Relaxed crystal structures

LiSrN (P42/mmc), relaxed in HSE06:
{"group": "P4_2/mmc", "cell": {"a": 3.897, "c": 7.04}, "sites": [["Li", "2a", 0, 0, 0], ["Sr", "2f", 0.5, 0.5, 0.25], ["N", "2c", 0, 0.5, 0]]}

Sr3SbN (Pm-3m), relaxed in HSE06:
{"group": "Pm-3m", "cell": {"a": 5.179}, "sites": [["Sb", "1a", 0, 0, 0], ["N", "1b", 0.5, 0.5, 0.5], ["Sr", "3c", 0, 0.5, 0.5]]}

LiSrBi (F-43m), relaxed in HSE06:
{"group": "F-43m", "cell": {"a": 7.518}, "sites": [["Sr", "4a", 0, 0, 0], ["Li", "4b", 0.5, 0.5, 0.5], ["Bi", "4c", 0.25, 0.25, 0.25]]}

LiSr2Bi (Fm-3m), relaxed in HSE06:
{"group": "Fm-3m", "cell": {"a": 8.195}, "sites": [["Bi", "4a", 0, 0, 0], ["Li", "4b", 0.5, 0.5, 0.5], ["Sr", "8c", 0.25, 0.25, 0.25]]}

Li2SrGe (Pmmn), relaxed in HSE06:
{"group": "Pmmn", "origin": 2, "cell": {"a": 6.282, "b": 4.659, "c": 6.288}, "sites": [["Ge", "2a", 0.25, 0.25, 0.2183], ["Sr", "2b", 0.25, 0.75, 0.5882], ["Li", "4f", 0.5393, 0.25, 0.9034]]}

LiSrSb (P63/mmc), relaxed in HSE06:
{"group": "P6_3/mmc", "cell": {"a": 4.787, "c": 8.467}, "sites": [["Sr", "2a", 0, 0, 0], ["Sb", "2c", "1/3", "2/3", 0.25], ["Li", "2d", "1/3", "2/3", 0.75]]}

LiSr2NTe (P4/mmm), relaxed in HSE06:
{"group": "P4/mmm", "cell": {"a": 5.257, "c": 4.279}, "sites": [["N", "1a", 0, 0, 0], ["Li", "1b", 0, 0, 0.5], ["Sr", "2f", 0, 0.5, 0], ["Te", "1d", 0.5, 0.5, 0.5]]}

LiSrBi (P4/nmm), relaxed in HSE06:
{"group": "P4/nmm", "origin": 2, "cell": {"a": 4.83, "c": 7.526}, "sites": [["Li", "2a", 0.75, 0.25, 0], ["Bi", "2c", 0.25, 0.25, 0.2226], ["Sr", "2c", 0.25, 0.25, 0.6814]]}

Li2SrTe2 (P-3m1), relaxed in HSE06:
{"group": "P-3m1", "cell": {"a": 4.653, "c": 7.655}, "sites": [["Sr", "1a", 0, 0, 0], ["Te", "2d", "1/3", "2/3", 0.2578], ["Li", "2d", "1/3", "2/3", 0.6235]]}

LiSrBi (P-6m2), relaxed in HSE06:
{"group": "P-6m2", "cell": {"a": 4.765, "c": 4.62}, "sites": [["Sr", "1a", 0, 0, 0], ["Bi", "1d", "1/3", "2/3", 0.5], ["Li", "1f", "2/3", "1/3", 0.5]]}

Sr3BiN (Pm-3m), relaxed in HSE06:
{"group": "Pm-3m", "cell": {"a": 5.217}, "sites": [["Bi", "1a", 0, 0, 0], ["N", "1b", 0.5, 0.5, 0.5], ["Sr", "3c", 0, 0.5, 0.5]]}
